Relaxed structures: amorphous SiO2/HfO2 with an oxide layer of 50% Tb and 50% Tl

Each slab has the added oxide between SiO2 below and HfO2 above. Learned potentials melted, quenched and relaxed it. DFT then relaxed only its middle, for up to 12 steps.

A slab (Hf24O104Si24Tb4Tl4), relaxed in r2SCAN:
160
Lattice="10.5 0 0 0 10.5 0 0 0 29" pbc="T T F"
O 3.55 8.438 5.133
O 6.117 7.909 5.194
O 0.806 8.001 5.327
O 8.722 7.001 5.365
O 2.307 5.9 5.574
O 5.354 0.035 5.792
O 6.654 5.325 5.835
Si 2.321 7.546 5.755
Si 4.986 8.916 5.819
Si 7.18 6.887 5.925
O 6.625 2.439 6.196
Si 10.06 7.42 6.231
Si 6.469 0.862 6.717
O 7.717 10.283 6.66
O 0.992 3.598 6.768
Si 6.401 3.985 6.777
Si 1.484 5.181 6.822
O 0.138 6.085 6.992
O 4.889 4.062 7.347
O 9.618 8.591 7.283
O 7.299 7.582 7.41
O 2.421 7.739 7.37
O 4.834 8.659 7.425
Si 8.091 9.01 7.648
O 7.447 4.266 7.977
O 2.571 5.163 8.048
Si 1.266 2.675 8.102
O 0.709 1.144 8.215
Si 3.432 8.661 8.22
O 2.777 10.134 8.212
O 6.251 1.048 8.341
O 2.889 2.609 8.294
Si 3.678 4.028 8.414
O 7.826 9.586 9.143
Si 1.619 0.183 9.164
O 0.532 3.403 9.369
Si 7.469 5.06 9.366
O 9.004 5.51 9.426
O 6.258 6.202 9.527
Si 6.488 10.478 9.578
O 3.095 8.054 9.772
O 0.81 9.428 9.793
O 5.316 9.421 9.825
O 4.265 4.354 9.878
O 0.727 6.814 10.087
O 2.323 0.929 10.418
Si 1.583 8.142 10.411
O 6.839 4.209 10.646
Si 5.471 5.165 10.599
Si 9.936 6.017 10.626
O 6.67 0.725 11.025
Si 0.613 3.392 10.978
O 2.196 3.343 11.399
O 10.465 4.766 11.526
O 8.968 6.977 11.486
Si 2.85 1.852 11.628
Tb 5.56 8.235 11.608
O 10.433 2.12 11.713
O 4.429 1.951 11.791
O 4.998 6.028 11.851
O 1.654 8.303 12.045
Si 5.622 0.907 12.305
O 4.89 9.99 12.671
O 7.386 8.429 12.871
O 0.052 10.267 12.902
O 2.117 1.334 12.996
Si 8.562 7.355 13.018
Si 0.46 1.337 13.058
Tl 2.737 5.631 13.066
Si 0.755 8.863 13.317
O 6.33 1.532 13.596
O 9.992 7.874 13.695
O 8.201 6.097 13.967
O 10.413 1.983 14.388
O 1.555 8.788 14.684
Tl 8.015 10.472 14.674
Tl 5.483 3.184 15.101
Tl 3.635 10.398 15.052
O 5.353 6.635 15.256
O 2.81 6.021 15.592
Hf 7.245 6.446 15.745
Tb 9.957 3.328 16.043
Tb 0.446 7.128 15.967
O 0.561 5.037 16.053
O 7.991 8.231 16.141
Si 4.051 6.848 16.196
O 8.008 4.641 16.306
O 3.669 8.389 16.507
Tb 2.356 4.793 17.61
O 1.108 2.814 17.661
O 4.274 6.199 17.712
O 9.507 6.964 17.83
O 3.77 2.999 17.91
O 6.883 6.497 17.904
O 1.584 6.996 17.864
O 1.364 10.231 17.939
O 6.542 2.999 18.019
O 6.636 10.189 17.955
O 9.059 2.966 18.072
O 9.112 10.235 18.056
Hf 7.925 8.459 18.205
O 3.878 10.379 18.153
Hf 2.617 8.689 18.333
Hf 2.519 1.44 18.421
Hf 7.754 4.658 18.364
Hf 7.715 1.321 18.532
O 1.028 4.894 19.408
Hf 5.036 3.16 19.524
Hf 10.493 3.168 19.538
Hf 5.249 6.509 19.509
Hf 0.103 6.752 19.493
Hf 5.285 10.084 19.541
O 6.355 8.303 19.596
Hf 10.466 10.177 19.552
O 6.333 4.822 19.789
O 1.138 8.501 19.832
O 6.298 1.345 19.918
O 1.092 1.447 19.873
O 9.068 4.891 19.915
O 3.87 8.313 19.883
O 9.054 1.378 20.045
O 3.843 4.888 19.973
O 9.092 8.401 19.961
O 3.759 1.51 20.051
O 4.967 10.142 21.648
O 4.963 3.153 21.654
O 10.213 3.15 21.652
O 4.964 6.642 21.652
O 10.213 6.647 21.651
O 10.219 10.144 21.651
O 2.434 3.145 21.843
O 7.684 3.147 21.846
O 2.435 6.644 21.843
O 7.685 6.645 21.848
O 7.69 10.143 21.84
O 2.439 10.145 21.85
Hf 3.55 1.397 22.133
Hf 8.802 1.397 22.128
Hf 3.554 4.896 22.134
Hf 8.803 4.896 22.134
Hf 3.554 8.394 22.13
Hf 8.805 8.394 22.134
Hf 0.965 3.146 23.237
Hf 6.216 3.145 23.239
Hf 0.967 6.644 23.237
Hf 6.216 6.643 23.24
Hf 0.966 10.144 23.239
Hf 6.219 10.143 23.232
O 4.919 1.398 23.603
O 10.167 1.399 23.605
O 4.92 4.902 23.613
O 10.171 4.902 23.61
O 4.923 8.396 23.602
O 10.173 8.397 23.609
O 2.11 1.397 23.661
O 7.36 1.392 23.653
O 2.114 4.893 23.66
O 7.364 4.892 23.664
O 2.115 8.393 23.66
O 7.365 8.397 23.66

A slab (Hf24O104Si24Tb4Tl4), relaxed in r2SCAN:
160
Lattice="10.5 0 0 0 10.5 0 0 0 29" pbc="T T F"
O 10.174 3.996 5.156
O 0.719 6.55 5.224
O 10.313 9.225 5.316
O 9.475 1.37 5.547
O 7.575 3.194 5.458
O 2.319 4.42 5.534
O 6.128 1.006 5.634
O 4.923 3.544 5.808
Si 0.816 5 5.788
Si 9.132 2.937 5.864
Si 0.765 8.012 5.927
O 2.261 8.677 5.987
Si 6.217 2.586 6.135
O 4.152 6.164 6.076
Si 10.264 0.127 6.201
O 5.412 8.695 6.21
Si 3.755 4.588 6.307
O 3.888 0.28 6.387
O 1.303 0.606 6.417
Si 5.433 10.312 6.528
Si 2.505 10.096 6.79
Si 4.936 7.294 6.953
O 0.504 5.069 7.386
O 6.242 6.45 7.4
O 9.269 3.171 7.468
O 0.287 7.834 7.472
O 9.679 10.195 7.664
O 6.409 2.52 7.76
O 8.171 8.088 7.821
O 3.454 4.271 7.871
O 6.099 10.469 8.011
Si 9.619 8.668 8.222
Si 9.75 4.507 8.254
O 4.032 7.667 8.257
O 8.523 5.543 8.38
Si 7.463 6.754 8.393
O 2.544 9.824 8.382
Si 6.594 1.3 8.821
O 8.187 1.347 8.994
Si 3.159 8.594 9.258
Si 3.031 4.202 9.431
O 0.124 1.342 9.698
O 2.339 2.747 9.73
O 9.69 3.737 9.748
O 2.035 5.409 9.784
O 9.831 8.511 9.829
Si 9.252 2.13 9.919
O 6.939 7.246 9.874
O 2.05 7.805 10.051
O 6.073 1.449 10.319
O 4.261 9.124 10.398
O 4.284 4.28 10.481
Si 1.381 1.767 10.619
O 2.212 0.434 10.98
O 7.399 9.815 11.002
Si 2.057 6.423 11.118
Si 7.173 8.179 11.2
Tb 4.272 0.815 11.45
O 8.515 1.83 11.386
Si 10.066 8.083 11.413
Si 7.219 0.859 11.515
O 0.508 6.748 11.638
O 8.532 7.645 11.906
Si 4.26 8.432 11.945
O 3.347 7.131 11.993
O 0.838 2.153 12.096
Si 3.873 4.215 12.1
O 2.415 4.979 12.187
O 5.847 8.065 12.156
O 0.054 9.265 12.381
O 3.773 2.602 12.46
O 6.235 0.987 12.751
O 3.701 9.651 12.868
Tl 10.191 4.167 12.974
Tb 1.422 0.216 13.1
O 5.029 4.693 13.12
Tb 5.429 2.721 14.226
O 7.798 2.994 14.199
Tl 7.337 5.541 14.474
Tl 3.063 5.851 14.842
O 1.494 1.274 15.097
Tl 7.866 9.292 15.105
O 3.437 3.203 15.181
O 9.209 0.657 15.639
Si 1.987 2.742 15.633
O 0.913 3.99 15.55
O 6.188 1.024 15.69
Hf 7.965 2.148 15.921
O 6.334 3.778 16.089
Tb 0.398 0.541 17.154
O 1.799 2.51 17.286
O 9.477 2.845 17.312
O 1.719 6.043 17.432
O 1.679 9.224 17.354
O 9.694 5.982 17.52
O 6.904 6.16 17.516
O 9.593 9.089 17.457
O 4.396 9.369 17.492
Hf 5.509 0.656 17.559
Hf 0.509 4.353 17.605
O 4.424 6.031 17.585
O 4.525 2.487 17.681
Hf 5.656 4.377 17.816
Hf 0.537 7.655 17.936
O 6.871 9.563 17.856
O 7.162 1.718 18.03
Hf 5.734 7.768 18.077
Hf 8.319 5.957 19.025
Hf 2.991 9.487 19.009
O 1.927 0.706 19.085
Hf 3.06 2.417 19.057
Hf 8.542 2.588 19.125
O 1.901 4.178 19.14
O 7.209 4.192 19.12
Hf 3.037 5.927 19.082
Hf 8.464 9.331 19.065
O 9.433 0.69 19.408
O 1.919 7.699 19.407
O 4.483 0.642 19.503
O 9.755 4.257 19.509
O 7.206 7.681 19.466
O 4.405 4.262 19.559
O 4.441 7.704 19.576
O 9.724 7.667 19.561
O 3.279 2.462 21.198
O 8.53 2.464 21.203
O 3.271 5.948 21.201
O 8.521 5.948 21.203
O 3.278 9.452 21.2
O 8.53 9.452 21.201
O 0.553 2.454 21.393
O 5.804 2.457 21.396
O 0.547 5.95 21.398
O 5.797 5.956 21.402
O 0.554 9.448 21.39
O 5.8 9.453 21.397
Hf 4.689 0.706 21.685
Hf 9.94 0.701 21.683
Hf 4.683 4.205 21.688
Hf 9.93 4.2 21.689
Hf 4.683 7.703 21.689
Hf 9.935 7.699 21.686
Hf 2.021 2.453 22.781
Hf 7.272 2.456 22.786
Hf 2.016 5.948 22.785
Hf 7.267 5.953 22.789
Hf 2.02 9.449 22.781
Hf 7.27 9.453 22.783
O 3.312 0.705 23.149
O 8.563 0.706 23.15
O 0.873 0.699 23.208
O 6.123 0.705 23.211
O 0.866 4.2 23.215
O 3.307 4.202 23.159
O 6.116 4.204 23.217
O 8.557 4.204 23.164
O 0.869 7.702 23.213
O 3.308 7.701 23.156
O 6.119 7.708 23.218
O 8.56 7.701 23.154

A slab (Hf24O104Si24Tb4Tl4), relaxed in r2SCAN:
160
Lattice="10.5 0 0 0 10.5 0 0 0 29" pbc="T T F"
O 3.506 0.895 5.054
O 6.03 0.002 5.181
O 0.724 1.404 5.204
O 8.492 1.073 5.282
O 3.828 8.836 5.493
Si 4.524 10.298 5.717
Si 2.151 1.126 5.937
Si 7.138 0.727 6.127
Si 9.848 1.529 6.061
O 7.426 4.479 6.11
O 1.508 7.546 6.054
O 4.62 3.964 6.166
O 1.972 4.996 6.263
O 9.909 5.659 6.344
O 9.697 3.078 6.468
Si 2.565 8.672 6.537
O 6.497 2.115 6.697
Si 0.924 6.165 6.728
O 1.912 10.171 6.658
O 2.488 2.455 6.832
Si 6.124 3.7 6.769
Si 3.104 3.962 6.833
Si 8.919 4.444 6.816
O 7.571 10.186 7.31
O 4.598 0.019 7.355
O 9.974 0.565 7.374
O 3.237 8.404 8.011
Si 8.942 10.105 8.192
O 6.092 4.233 8.312
O 3.309 4.565 8.298
O 0.801 6.593 8.297
O 8.658 4.427 8.434
O 9.435 8.549 8.427
Si 4.135 9.627 8.64
O 1.094 3.383 9.329
Si 7.324 4.137 9.324
Si 10.346 7.48 9.285
O 3.319 0.204 9.521
O 8.836 0.312 9.64
Si 2.542 3.944 9.602
O 5.225 8.947 9.649
O 7.411 2.651 9.95
O 3.626 2.838 10.126
O 9.451 6.466 10.133
O 0.716 8.361 10.389
Si 3.825 1.329 10.556
O 7.036 5.079 10.646
O 5.418 1.141 10.855
O 2.396 5.01 10.854
O 3.712 7.226 10.925
Tl 10.235 4.043 10.95
Si 4.957 8.258 11.111
Si 8.775 10.391 11.195
Si 6.751 1.948 11.254
O 8.207 8.948 11.357
Si 3.366 5.903 11.785
O 6.126 7.473 11.84
O 2.92 1.01 11.873
O 7.883 1.028 11.948
Tb 8.285 6.928 11.866
Si 0.499 8.859 11.915
O 10.272 10.348 11.913
Si 6.275 4.707 12.097
O 4.71 5.031 12.092
O 4.463 9.378 12.215
O 6.393 3.098 12.338
O 1.902 9.127 12.711
Si 3.177 10.168 12.765
O 10.294 7.738 12.886
O 7.158 5.421 13.234
O 2.727 6.262 13.22
Tl 0.871 1.803 13.705
O 3.273 0.213 14.238
Tl 5.338 7.207 14.301
Tb 1.258 7.058 14.498
Tl 7.535 3.696 15.162
O 0.497 5.159 15.372
O 0.829 0.325 15.837
O 8.663 1.27 15.832
O 5.458 9.495 15.896
Tb 3.303 10.049 16.232
O 2.106 8.088 16.319
Hf 6.898 0.147 16.506
Si 9.864 0.346 16.476
O 5.707 1.778 16.462
O 8.908 9.505 16.712
Si 10.369 5.332 16.823
O 9.21 6.461 16.795
O 10.114 3.905 17.739
O 3.47 1.129 17.947
O 0.96 5.903 17.911
O 10.2 1.056 17.995
Tb 1.783 2.512 18.235
O 3.676 3.736 18.202
O 3.729 6.512 18.25
O 6.924 6.633 18.227
Hf 8.659 7.87 18.162
O 6.86 9.18 18.182
O 7.241 1.191 18.292
Hf 5.266 2.444 18.313
O 7.082 3.729 18.287
O 3.639 9.049 18.332
Hf 1.984 7.702 18.379
O 0.119 8.632 18.469
Hf 8.735 2.511 18.683
Hf 5.299 7.721 18.734
O 9.004 6.307 19.611
Hf 3.63 5.099 19.744
Hf 7.1 5.19 19.722
O 1.671 1.011 19.807
O 5.25 1.045 19.831
Hf 0.23 5.258 19.83
Hf 0.041 10.234 19.783
Hf 3.464 10.471 19.773
Hf 7.071 10.398 19.866
O 8.879 1.073 20.148
O 1.732 3.777 20.084
O 1.878 6.375 20.105
O 8.694 9.01 20.125
O 5.344 3.782 20.192
O 8.893 3.807 20.224
O 5.354 6.292 20.156
O 1.878 9.045 20.22
O 5.364 9.03 20.291
O 0.084 4.914 21.886
O 3.569 4.915 21.887
O 7.073 4.914 21.882
O 0.082 10.165 21.89
O 3.577 10.163 21.894
O 7.081 10.164 21.896
O 0.083 2.388 22.089
O 3.58 2.387 22.087
O 7.085 2.389 22.084
O 0.077 7.639 22.082
O 3.576 7.639 22.088
O 7.078 7.638 22.079
Hf 1.831 3.505 22.375
Hf 5.33 3.504 22.368
Hf 8.834 3.503 22.371
Hf 1.827 8.756 22.375
Hf 5.328 8.756 22.378
Hf 8.829 8.756 22.374
Hf 0.083 0.917 23.478
Hf 3.582 0.918 23.478
Hf 7.083 0.921 23.478
Hf 0.077 6.17 23.472
Hf 3.574 6.166 23.472
Hf 7.076 6.168 23.467
O 1.827 4.876 23.848
O 5.324 4.875 23.837
O 8.827 4.878 23.838
O 1.829 10.125 23.85
O 8.836 10.125 23.848
O 1.833 2.068 23.905
O 5.334 2.068 23.898
O 8.832 2.068 23.905
O 1.823 7.318 23.901
O 5.329 7.316 23.9
O 8.824 7.318 23.899
O 5.331 10.126 23.851

A slab (Hf24O104Si24Tb4Tl4), relaxed in r2SCAN:
160
Lattice="10.5 0 0 0 10.5 0 0 0 29" pbc="T T F"
O 4.682 3.587 5.1
O 3.889 1.062 5.184
O 7.399 4.626 5.212
O 5.248 6.187 5.177
O 4.439 8.883 5.274
O 2.062 2.992 5.536
O 0.279 1.008 5.616
Si 5.783 4.693 5.595
Si 3.622 2.554 5.823
O 9.86 3.636 5.788
O 9.553 6.292 5.946
O 8.658 9.953 5.872
Si 5.192 7.603 5.972
Si 4.602 10.347 5.981
O 6.201 0.14 6.149
Si 0.587 2.57 6.108
Si 8.778 4.847 6.112
O 6.732 8.081 6.249
O 0.325 8.695 6.383
Si 10.162 10.208 6.414
Si 7.301 9.563 6.651
Si 10.303 7.266 7.037
O 5.727 4.439 7.187
O 4.367 7.405 7.342
O 3.867 2.398 7.442
O 4.069 10.345 7.526
O 0.714 2.523 7.724
O 8.222 4.952 7.659
O 1.017 6.368 7.653
O 10.142 0.188 7.968
Si 6.739 4.906 8.345
O 9.318 7.638 8.281
O 7.586 9.566 8.254
Si 4.22 1.172 8.468
O 8.726 2.122 8.553
Si 10.347 1.604 8.735
Si 4.479 6.776 8.815
O 5.875 1.42 8.893
Si 1.647 5.551 8.882
O 3.236 5.729 8.946
O 5.966 6.121 9.023
Si 8.35 8.631 9.304
Si 7.308 2.101 9.401
O 6.889 3.711 9.489
O 3.406 1.02 9.826
O 0.918 4.643 9.853
O 4.429 7.861 9.971
O 0.089 1.372 10.275
O 7.111 8.192 10.283
O 9.292 9.519 10.286
O 7.92 1.309 10.774
Si 9.352 0.493 10.972
Si 5.595 8.369 11.04
O 4.999 9.888 11.31
Si 3.818 0.538 11.388
Tl 3.326 3.918 11.82
O 2.333 0.002 11.937
O 4.323 1.783 12.225
O 10.031 0.316 12.423
O 5.673 7.489 12.352
Tl 7.135 5.641 12.764
Si 1.12 0.544 12.866
O 1.248 2.151 13.078
O 0.922 4.76 13.48
O 1.308 7.51 13.748
Si 1.013 3.287 14.233
O 1.108 10.249 14.289
Tl 6.001 1.428 14.397
Si 0.747 6.119 14.389
O 9.665 6.263 14.737
Si 1.688 8.749 14.823
Tl 5.427 8.273 14.892
O 8.474 9.685 14.987
O 10.188 2.954 15.092
O 2.321 3.318 15.144
O 6.757 4.082 15.098
O 3.201 8.825 15.174
Tb 9.576 0.797 15.837
O 1.474 5.824 15.821
Hf 9.041 8.038 15.785
O 0.599 8.479 16.029
O 4.688 5.408 16.085
Tb 8.708 4.55 16.236
Si 5.744 4.178 16.344
O 7.668 6.73 16.283
O 7.947 1.96 16.414
Hf 2.914 4.621 16.536
O 4.587 3.021 16.689
O 6.747 4.019 17.677
O 9.229 8.684 17.738
O 2.283 3.436 18.122
O 9.599 3.359 18.149
O 9.485 5.912 18.111
O 9.644 0.831 18.169
O 2.714 5.984 18.177
Tb 0.79 7.42 18.151
O 5.746 8.774 18.235
O 2.365 0.914 18.314
O 2.646 8.644 18.273
O 5.922 1.161 18.375
Hf 7.794 2.124 18.415
Hf 4.081 2.034 18.484
O 5.712 6.142 18.506
Tb 7.553 7.335 18.456
Hf 0.71 2.163 18.772
Hf 4.225 7.51 18.802
O 4.34 3.62 19.666
Hf 6.076 4.753 19.838
Hf 9.49 4.777 19.783
O 0.608 8.886 19.819
Hf 2.424 9.941 19.813
Hf 9.399 9.936 19.755
Hf 5.964 10.059 19.792
O 7.729 3.546 19.925
Hf 2.441 4.821 19.855
O 7.702 8.917 20.023
O 4.149 0.887 20.224
O 7.8 0.896 20.15
O 0.73 3.566 20.165
O 0.776 6.083 20.174
O 0.68 0.867 20.302
O 7.769 6.037 20.285
O 4.223 8.878 20.274
O 4.06 6.122 20.369
O 2.456 4.964 21.935
O 5.955 4.964 21.935
O 9.45 4.966 21.938
O 2.466 10.215 21.931
O 5.967 10.214 21.936
O 9.461 10.216 21.932
O 2.458 2.244 22.125
O 5.96 2.242 22.132
O 9.459 2.246 22.129
O 2.46 7.493 22.129
O 5.962 7.494 22.131
O 9.461 7.494 22.13
Hf 0.708 1.131 22.411
Hf 4.209 1.13 22.415
Hf 7.71 1.129 22.418
Hf 0.708 6.38 22.418
Hf 4.21 6.38 22.416
Hf 7.709 6.379 22.419
Hf 2.456 3.715 23.518
Hf 5.956 3.717 23.52
Hf 9.456 3.716 23.522
Hf 2.462 8.968 23.517
Hf 5.964 8.967 23.522
Hf 9.463 8.967 23.519
O 0.708 2.568 23.942
O 4.204 2.572 23.941
O 7.707 2.569 23.946
O 0.701 5.011 23.892
O 4.205 5.015 23.893
O 7.699 5.012 23.896
O 0.713 7.821 23.945
O 4.211 7.823 23.941
O 7.713 7.819 23.947
O 0.712 10.263 23.884
O 4.214 10.266 23.892
O 7.715 10.263 23.894

A slab (Hf24O104Si24Tb4Tl4), relaxed in r2SCAN:
160
Lattice="10.5 0 0 0 10.5 0 0 0 29" pbc="T T F"
O 6.951 3.549 5.113
O 6.337 0.711 5.183
O 8.089 6.135 5.439
O 4.456 2.57 5.484
O 9.718 8.455 5.495
Si 6.037 2.273 5.624
O 1.895 8.942 5.647
O 7.079 8.586 5.665
O 0.237 0.528 5.79
Si 8.378 7.651 6.031
O 2.039 2.406 6.12
Si 7.242 4.876 6.085
Si 0.393 9.435 6.089
Si 6.135 9.835 6.104
O 3.613 6.975 6.175
O 4.548 9.423 6.154
O 5.799 5.492 6.479
Si 3.227 8.515 6.502
O 9.952 2.892 6.611
Si 0.662 1.818 6.696
Si 3.451 2.865 6.739
O 3.433 4.455 7.021
Si 4.321 5.8 7.045
O 6.229 2.314 7.222
O 8.01 4.345 7.43
O 8.595 7.397 7.618
O 6.647 10.227 7.602
O 0.296 9.447 7.702
Si 8.977 3.139 7.894
O 2.76 8.645 8.076
Si 6.831 1.205 8.223
O 3.767 2.085 8.156
O 0.946 1.65 8.307
O 8.358 1.677 8.325
O 4.397 6.359 8.541
Si 1.286 8.733 8.764
O 0.512 7.299 8.94
Si 9.352 7.34 9.073
O 9.91 3.548 9.167
Si 4.585 2.124 9.531
Si 0.734 2.665 9.539
O 5.922 1.192 9.554
O 5.189 3.615 9.669
O 1.927 3.729 9.837
O 8.894 6.068 9.931
O 8.934 8.6 9.993
Si 4.352 6.596 10.143
O 1.284 9.627 10.106
O 2.833 6.113 10.629
O 4.663 8.124 10.601
O 3.575 1.59 10.672
O 7.703 4.032 10.706
O 0.527 1.718 10.814
O 5.59 5.796 10.844
Si 6.106 4.263 10.854
Si 1.867 4.844 11.027
Si 0.697 0.156 11.221
Si 9.012 5.05 11.185
O 0.264 4.987 11.363
Si 8.61 9.023 11.541
O 6.987 9.364 11.511
O 9.724 10.259 11.748
Si 5.464 8.806 11.882
Si 3.449 0.823 12.096
O 5.452 3.551 12.175
O 4.582 10.193 12.194
O 1.936 0.208 12.32
O 2.662 4.294 12.392
O 8.538 5.271 12.683
O 8.902 8.103 12.809
Si 4.046 3.579 12.99
O 3.648 2.003 13.224
O 5.462 7.885 13.187
Tl 9.712 6.347 14.172
O 4.373 4.457 14.299
Tl 7.311 9.123 14.493
Tl 4.04 9.39 14.931
Tb 2.506 5.493 15.049
Tl 6.154 1.881 15.076
Tb 6.187 5.515 15.398
Tb 0.467 1.919 15.742
O 7.742 7.047 15.66
O 2.258 7.569 15.675
Tb 0.47 9.028 15.739
O 1.819 0.235 15.814
O 9.409 0.25 15.764
O 1.897 3.612 15.771
O 7.442 3.86 15.765
O 3.962 5.582 16.805
O 3.996 1.959 17.449
O 9.414 2.257 17.375
O 9.451 8.751 17.373
Hf 8.292 0.22 17.495
O 6.873 1.804 17.531
O 9.233 5.475 17.52
O 4.026 9.068 17.502
O 6.915 9.108 17.545
O 1.573 5.549 17.601
O 6.641 5.567 17.573
O 1.468 1.979 17.706
Hf 2.729 3.693 17.734
Hf 8.041 3.781 17.735
Hf 8.068 7.225 17.75
O 1.489 8.993 17.692
Hf 2.793 7.297 17.753
Hf 2.791 0.263 17.89
Hf 5.465 1.943 19.02
Hf 5.508 9.072 19.037
O 9.539 0.246 19.064
O 4.28 3.863 19.07
Hf 0.133 5.501 19.073
Hf 5.41 5.517 19.139
O 4.291 7.172 19.129
Hf 0.081 2.077 19.163
Hf 0.124 8.924 19.161
O 4.285 0.269 19.319
O 9.502 7.219 19.348
O 9.501 3.778 19.38
O 1.563 3.747 19.49
O 6.799 3.719 19.454
O 1.567 7.267 19.52
O 6.815 7.289 19.495
O 1.558 0.24 19.559
O 6.789 0.248 19.556
O 0.417 2.005 21.191
O 5.666 2.005 21.198
O 0.417 5.506 21.192
O 5.667 5.505 21.198
O 0.418 9.004 21.193
O 5.668 9.004 21.198
O 2.945 2 21.393
O 8.193 2 21.393
O 2.945 5.5 21.391
O 8.194 5.501 21.392
O 2.946 9 21.39
O 8.195 8.999 21.393
Hf 1.833 0.25 21.677
Hf 7.082 0.249 21.682
Hf 1.832 3.75 21.676
Hf 7.081 3.75 21.682
Hf 1.832 7.25 21.675
Hf 7.081 7.25 21.682
Hf 4.418 1.999 22.782
Hf 9.67 2 22.777
Hf 4.417 5.5 22.782
Hf 9.669 5.5 22.778
Hf 4.417 8.999 22.781
Hf 9.67 8.998 22.779
O 0.464 0.254 23.149
O 0.464 3.751 23.148
O 3.273 0.25 23.204
O 8.525 0.25 23.205
O 5.713 0.252 23.154
O 3.272 3.751 23.204
O 5.713 3.752 23.156
O 8.524 3.75 23.204
O 3.272 7.25 23.203
O 8.524 7.249 23.206
O 0.465 7.253 23.15
O 5.713 7.253 23.156

A slab (Hf24O104Si24Tb4Tl4), relaxed in r2SCAN:
160
Lattice="10.5 0 0 0 10.5 0 0 0 29" pbc="T T F"
O 7.549 8.555 5.092
O 10.416 8.448 5.229
O 9.002 6.321 5.273
O 5.518 10.246 5.436
O 6.22 2.295 5.623
Si 8.935 7.883 5.633
O 3.552 1.296 5.733
O 8.865 1.651 5.817
O 2.268 9.375 5.845
O 2.024 6.709 5.886
O 0.997 1.225 5.962
O 0.493 4.634 6.032
Si 5.123 1.172 6.114
O 8.237 4.099 6.083
Si 1.264 8.144 6.132
Si 6.49 9.203 6.171
Si 7.66 2.62 6.335
Si 9.44 5.14 6.301
Si 2.34 0.419 6.368
Si 10.136 1.412 6.787
Si 1.809 5.321 6.752
O 5.609 8.139 7.026
O 3.163 4.462 7.054
O 8.773 8.165 7.242
O 7.305 10.165 7.219
O 9.89 0.076 7.665
O 0.75 8.021 7.681
O 5.156 1.197 7.751
O 10.246 2.674 7.815
O 9.471 5.821 7.779
O 7.465 2.416 7.94
Si 8.641 9.618 7.943
O 2.434 0.303 7.977
O 1.423 5.681 8.305
Si 4.047 4.688 8.446
O 5.323 3.706 8.452
O 4.529 6.225 8.458
Si 0.167 6.698 8.478
Si 5.025 7.752 8.502
Si 6.013 2.256 8.649
O 3.753 8.69 8.919
Si 3.043 10.078 9.319
Si 9.889 2.673 9.439
O 8.359 9.17 9.475
O 6.005 8.075 9.728
O 3.277 4.306 9.839
O 8.853 1.579 9.924
O 9.393 4.184 9.928
O 10.348 6.8 10.064
O 4.012 0.504 10.244
O 6.201 1.854 10.174
O 0.804 2.379 10.195
O 7.89 6.439 10.176
Si 7.497 8.02 10.283
O 1.907 9.606 10.361
Si 9.244 5.619 10.608
Si 5.009 1.369 11.193
O 10.121 9.959 11.39
Si 3.351 4.026 11.452
Tb 8.326 0.616 11.73
O 4.274 2.699 11.729
Si 1.195 10.037 11.742
Si 0.888 2.352 11.825
O 7.669 8.556 11.794
O 1.862 3.638 12.122
O 9.458 5.71 12.195
O 5.887 0.556 12.267
O 1.709 0.989 12.27
O 3.822 5.311 12.276
Tb 9.801 7.985 12.416
O 9.931 2.217 12.505
Tl 5.161 8.873 12.915
O 1.287 8.972 12.975
Tl 8.242 3.73 13.495
Tl 2.143 5.94 13.592
O 8.94 9.974 13.889
O 9.28 7.555 14.483
Tl 5.837 6.136 15.025
Si 8.488 8.906 15.015
O 0.058 3.903 15.081
Tb 0.62 10.178 15.226
O 7.023 8.5 15.52
O 1.614 1.665 15.724
Tb 9.949 5.912 15.719
O 7.894 5.147 15.823
O 1.907 8.582 15.84
Si 0.299 2.627 16.013
O 9.552 1.583 16.195
O 9.225 9.316 16.424
O 0.893 6.31 17.433
O 3.741 10.39 17.436
O 0.944 3.275 17.474
O 6.383 3.269 17.51
O 3.539 3.354 17.545
O 8.862 6.788 17.548
O 3.495 6.782 17.597
O 6.3 6.808 17.578
Hf 7.6 8.485 17.648
Hf 2.546 8.683 17.65
O 1.154 10.38 17.587
O 6.759 10.426 17.591
Hf 7.777 1.75 17.704
O 8.872 3.477 17.725
Hf 2.534 1.541 17.806
Hf 7.655 5.087 17.854
Hf 2.502 5.06 17.987
Hf 5.208 10.357 19.022
O 9.239 1.399 19.079
Hf 5.088 3.313 19.078
Hf 10.284 6.847 19.057
Hf 5.006 6.867 19.113
O 9.199 8.723 19.059
Hf 10.437 10.275 19.147
Hf 10.263 3.357 19.167
O 4.048 8.66 19.235
O 4.026 1.553 19.278
O 3.945 5.069 19.401
O 9.208 5.152 19.421
O 1.264 8.471 19.414
O 1.305 1.623 19.515
O 6.574 1.648 19.509
O 6.444 5.034 19.543
O 6.533 8.567 19.48
O 1.258 4.954 19.568
O 0.138 3.321 21.19
O 5.386 3.318 21.2
O 0.139 6.814 21.189
O 5.387 6.815 21.199
O 0.142 10.313 21.189
O 5.391 10.315 21.198
O 2.666 3.31 21.391
O 7.913 3.314 21.395
O 2.666 6.81 21.393
O 7.915 6.813 21.395
O 2.669 10.31 21.388
O 7.916 10.313 21.39
Hf 1.556 1.559 21.673
Hf 6.803 1.562 21.683
Hf 1.553 5.06 21.676
Hf 6.801 5.064 21.685
Hf 1.556 8.559 21.674
Hf 6.804 8.563 21.683
Hf 4.137 3.309 22.784
Hf 9.391 3.313 22.777
Hf 4.138 6.809 22.784
Hf 9.392 6.811 22.778
Hf 4.138 10.309 22.781
Hf 9.392 10.311 22.775
O 0.186 1.565 23.143
O 0.186 8.561 23.146
O 2.992 1.558 23.205
O 5.434 1.563 23.155
O 8.247 1.562 23.204
O 0.184 5.065 23.151
O 2.991 5.057 23.206
O 5.432 5.064 23.158
O 8.244 5.063 23.208
O 2.992 8.561 23.205
O 5.434 8.562 23.154
O 8.246 8.564 23.206
